Relaxed point defects in GaSe (P-6m2)

Each is one defect in a periodic cell, named by the atoms that it adds and removes. Nearby atoms may have rearranged, and its site needn't be the most stable one. Unless it was free, the lattice is the bulk crystal's, which may come from another functional.

One Se vacancy (Ga28Se27, charge +1, atomic moments summing to 0.6 μB), loosely relaxed in r2SCAN+rVV10:
55
Lattice="7.5108 6.5045 0 -1.8777 9.7568 0 0 0 16.0603" pbc="T T T"
Ga 1.829 3.019 1.159
Ga 0.018 6.465 1.226
Ga 3.702 6.48 1.235
Ga -1.678 9.878 1.159
Ga 1.669 9.891 1.198
Ga 3.759 13.075 1.232
Ga 5.577 9.724 1.261
Se 3.632 4.236 2.338
Se 5.693 7.504 2.333
Se 3.66 10.888 2.346
Se 5.694 14.181 2.336
Se 0.024 4.237 2.358
Se 1.828 7.665 2.356
Se 1.895 3.245 5.679
Se 0.018 6.507 5.674
Se 3.776 6.514 5.664
Se -1.85 9.774 5.669
Se 1.883 9.768 5.676
Se 5.652 9.763 5.661
Se 3.778 13.02 5.67
Ga 0.017 2.176 6.833
Ga 1.91 5.423 6.818
Ga 5.664 5.43 6.817
Ga 0.02 8.675 6.83
Ga 3.782 8.683 6.817
Ga 1.911 11.933 6.83
Ga 5.658 11.923 6.828
Ga 0.017 2.176 9.266
Ga 1.908 5.433 9.255
Ga 5.656 5.425 9.255
Ga 0.022 8.678 9.262
Ga 3.784 8.682 9.255
Ga 1.908 11.934 9.263
Ga 5.656 11.924 9.263
Se 1.896 3.265 10.409
Se 0.019 6.508 10.415
Se 3.776 6.516 10.416
Se -1.864 9.762 10.415
Se 1.897 9.763 10.411
Se 5.646 9.761 10.431
Se 3.775 13.02 10.421
Se -0.031 10.841 13.515
Se -0.057 4.31 13.692
Se 3.722 4.335 13.699
Se 1.841 7.592 13.708
Se 5.589 7.583 13.719
Se 3.718 10.857 13.726
Se 5.624 14.083 13.693
Ga 1.844 3.185 14.753
Ga -1.843 9.78 14.752
Ga 1.789 9.796 14.77
Ga -0.014 6.47 14.856
Ga 3.717 6.495 14.864
Ga 5.59 9.749 14.889
Ga 3.745 13.036 14.863

One Se vacancy (Ga28Se27, charge -1, atomic moments summing to 0.6 μB), relaxed in r2SCAN+rVV10:
55
Lattice="7.5108 6.5045 0 -1.8777 9.7568 0 0 0 16.0603" pbc="T T T"
Ga 1.637 2.921 1.227
Ga 3.737 6.4 1.258
Ga -0.009 6.482 1.27
Ga 5.496 9.706 1.289
Ga 1.486 9.796 1.269
Ga -1.3 10.132 1.265
Ga 3.757 13.068 1.269
Se 3.581 4.164 2.338
Se 5.721 7.484 2.3
Se 3.578 10.863 2.347
Se 5.693 14.253 2.329
Se -0.095 4.29 2.391
Se 1.883 7.562 2.381
Se 0.022 0.019 5.627
Se 1.883 3.251 5.636
Se 0.009 6.513 5.635
Se 3.772 6.514 5.615
Se 1.873 9.77 5.634
Se 5.646 9.765 5.626
Se 3.768 13.021 5.623
Ga 0.012 2.176 6.802
Ga 1.903 5.432 6.78
Ga 5.657 5.43 6.778
Ga 0.013 8.68 6.801
Ga 3.774 8.682 6.775
Ga 1.9 11.939 6.794
Ga 5.648 11.93 6.791
Ga 0.012 2.177 9.234
Ga 1.906 5.433 9.215
Ga 5.656 5.428 9.213
Ga 0.018 8.681 9.233
Ga 3.776 8.683 9.21
Ga 1.9 11.937 9.229
Ga 5.654 11.927 9.227
Se 0.006 0.006 10.388
Se 1.889 3.27 10.379
Se 0.017 6.509 10.384
Se 3.775 6.519 10.378
Se 1.896 9.764 10.382
Se 5.637 9.761 10.393
Se 3.773 13.023 10.385
Se 0.019 10.859 13.537
Se -0.049 4.323 13.712
Se 3.748 4.323 13.697
Se 1.869 7.569 13.713
Se 3.746 10.861 13.723
Se 5.638 7.566 13.79
Se 5.645 14.124 13.757
Ga 1.858 3.203 14.839
Ga 0.007 6.481 14.896
Ga 3.737 6.467 14.891
Ga -1.754 9.816 14.915
Ga 1.828 9.782 14.857
Ga 5.595 9.757 14.914
Ga 3.762 13.033 14.895

One interstitial Ga atom (Ga29Se28, charge +1), relaxed in r2SCAN+rVV10:
57
Lattice="7.5108 6.5045 0 -1.8777 9.7568 0 0 0 16.0603" pbc="T T T"
Ga 1.829 3.272 1.08
Ga 7.402 6.441 1.084
Ga -0.027 6.495 1.147
Ga 3.717 6.584 1.083
Ga 1.849 9.71 1.077
Ga 5.708 9.699 1.085
Ga 3.772 13.017 1.083
Se 3.731 4.377 2.204
Se -0.076 10.816 2.193
Se 3.775 10.8 2.194
Se -0.014 4.322 2.315
Se 1.838 7.596 2.31
Se 5.595 7.569 2.3
Se 5.598 14.075 2.319
Ga 1.871 11.888 3.927
Se 0.024 6.46 5.693
Se 3.776 6.461 5.685
Se 5.661 9.704 5.686
Se 5.641 16.208 5.685
Se 1.891 3.201 5.833
Se 1.892 9.71 5.829
Se 3.767 12.948 5.824
Ga -0.025 2.077 6.903
Ga 1.911 5.435 6.897
Ga 5.65 5.424 6.894
Ga -0.034 8.6 6.897
Ga 3.835 8.601 6.894
Ga 5.715 11.837 6.892
Ga 1.9 11.876 7.056
Ga 0.013 2.11 9.333
Ga 1.911 5.388 9.321
Ga 5.665 5.391 9.326
Ga 0.014 8.624 9.323
Ga 3.793 8.622 9.324
Ga 5.668 11.862 9.32
Ga 1.904 11.881 9.448
Se 1.867 3.226 10.486
Se 0.018 6.456 10.462
Se 3.777 6.458 10.479
Se -1.854 9.71 10.489
Se 1.895 9.679 10.486
Se 5.649 9.709 10.484
Se 3.806 12.983 10.484
Se -0.024 4.334 13.581
Se 3.737 4.326 13.592
Se 1.828 7.563 13.582
Se 5.606 7.568 13.555
Se -0.036 10.823 13.608
Se 3.738 10.819 13.605
Se 5.622 14.061 13.578
Ga 1.855 3.248 14.722
Ga 3.731 6.508 14.716
Ga 7.468 6.467 14.72
Ga 1.859 9.727 14.72
Ga 5.639 9.72 14.719
Ga 3.748 12.999 14.724
Ga -0.023 6.483 14.772

One interstitial Ga atom (Ga29Se28, charge -2, atomic moments summing to 0.5 μB), loosely relaxed in r2SCAN+rVV10:
57
Lattice="7.5108 6.5045 0 -1.8777 9.7568 0 0 0 16.0603" pbc="T T T"
Ga 1.879 3.313 1.181
Ga 0.001 6.537 1.156
Ga 7.49 6.55 1.221
Ga 3.716 6.568 1.207
Ga 1.864 9.814 1.216
Ga 5.611 9.816 1.176
Ga 3.726 13.059 1.19
Se -0.021 4.379 2.333
Se 5.59 7.656 2.349
Se 5.624 14.102 2.318
Se 3.734 4.395 2.373
Se 1.832 7.637 2.375
Se -0.021 10.907 2.362
Se 3.741 10.897 2.365
Se 5.584 16.112 5.013
Se 0.007 6.239 5.607
Se 2 9.74 5.564
Se 1.865 3.166 5.704
Se 3.802 6.393 5.817
Se 5.667 9.531 5.763
Se 3.797 12.912 5.777
Ga -0.069 8.588 6.263
Ga 5.921 5.413 6.8
Ga 0.094 1.925 6.922
Ga 5.655 11.702 6.885
Ga 1.857 11.863 6.857
Ga 1.897 5.319 6.956
Ga 3.695 8.554 6.981
Ga -1.346 9.558 8.193
Ga 1.114 8.031 8.513
Ga 5.488 5.51 9.324
Ga 1.795 11.912 9.297
Ga 5.591 11.93 9.313
Ga -0.133 2.577 9.395
Ga 1.812 5.326 9.396
Ga 3.817 8.8 9.426
Se -0.071 6.604 10.328
Se 1.746 9.734 10.347
Se 3.681 13.045 10.4
Se 3.621 6.588 10.523
Se 7.341 6.683 10.478
Se 1.941 3.255 10.661
Se 5.489 9.951 10.783
Se -0.025 4.392 13.649
Se 1.852 7.662 13.642
Se 3.74 4.419 13.666
Se 5.602 7.643 13.682
Se -0.032 10.885 13.678
Se 3.696 10.909 13.677
Se 5.597 14.151 13.656
Ga 1.872 3.316 14.811
Ga -0.009 6.568 14.792
Ga 3.719 6.578 14.836
Ga 7.489 6.553 14.845
Ga 1.847 9.812 14.849
Ga 5.603 9.827 14.807
Ga 3.726 13.074 14.83

Ga in place of one Se atom (Ga29Se27, charge -1), relaxed in r2SCAN+rVV10:
56
Lattice="7.5108 6.5045 0 -1.8777 9.7568 0 0 0 16.0603" pbc="T T T"
Ga 3.763 6.499 1.181
Ga -0.052 6.553 1.21
Ga 5.678 9.758 1.222
Ga 3.73 12.929 1.214
Ga 1.91 3.365 1.343
Ga 7.397 6.471 1.334
Ga 1.942 9.678 1.342
Ga -0.013 10.847 1.925
Se -0.031 4.427 2.38
Se 3.847 4.394 2.396
Se 1.87 7.473 2.385
Se 5.531 7.632 2.412
Se 3.818 10.794 2.411
Se 5.543 14.039 2.387
Se 0.013 0.013 5.624
Se 1.878 3.251 5.628
Se 0.002 6.516 5.643
Se 3.76 6.515 5.648
Se 1.871 9.768 5.629
Se 5.642 9.765 5.643
Se 3.755 13.013 5.646
Ga 0.01 2.172 6.803
Ga 1.887 5.425 6.795
Ga 5.651 5.426 6.794
Ga 0.01 8.682 6.805
Ga 3.766 8.687 6.797
Ga 1.881 11.931 6.804
Ga 5.645 11.932 6.803
Ga 0.01 2.171 9.236
Ga 1.89 5.417 9.23
Ga 5.654 5.427 9.228
Ga 0.011 8.682 9.238
Ga 3.762 8.687 9.232
Ga 1.883 11.93 9.237
Ga 5.647 11.927 9.234
Se 0.006 0.007 10.401
Se 1.877 3.256 10.4
Se 0.007 6.509 10.388
Se 3.761 6.512 10.376
Se 1.878 9.765 10.402
Se 5.637 9.762 10.393
Se 3.759 13.016 10.386
Se 5.614 7.607 13.647
Se -0.013 4.34 13.679
Se 3.763 4.323 13.654
Se 1.856 7.572 13.66
Se 3.748 10.816 13.671
Se 5.603 14.084 13.671
Se -0.021 10.836 13.882
Ga -0.017 6.514 14.836
Ga 3.76 6.497 14.806
Ga 5.637 9.755 14.842
Ga 3.744 12.977 14.836
Ga 1.888 3.345 14.949
Ga 7.407 6.459 14.944
Ga 1.939 9.696 14.95
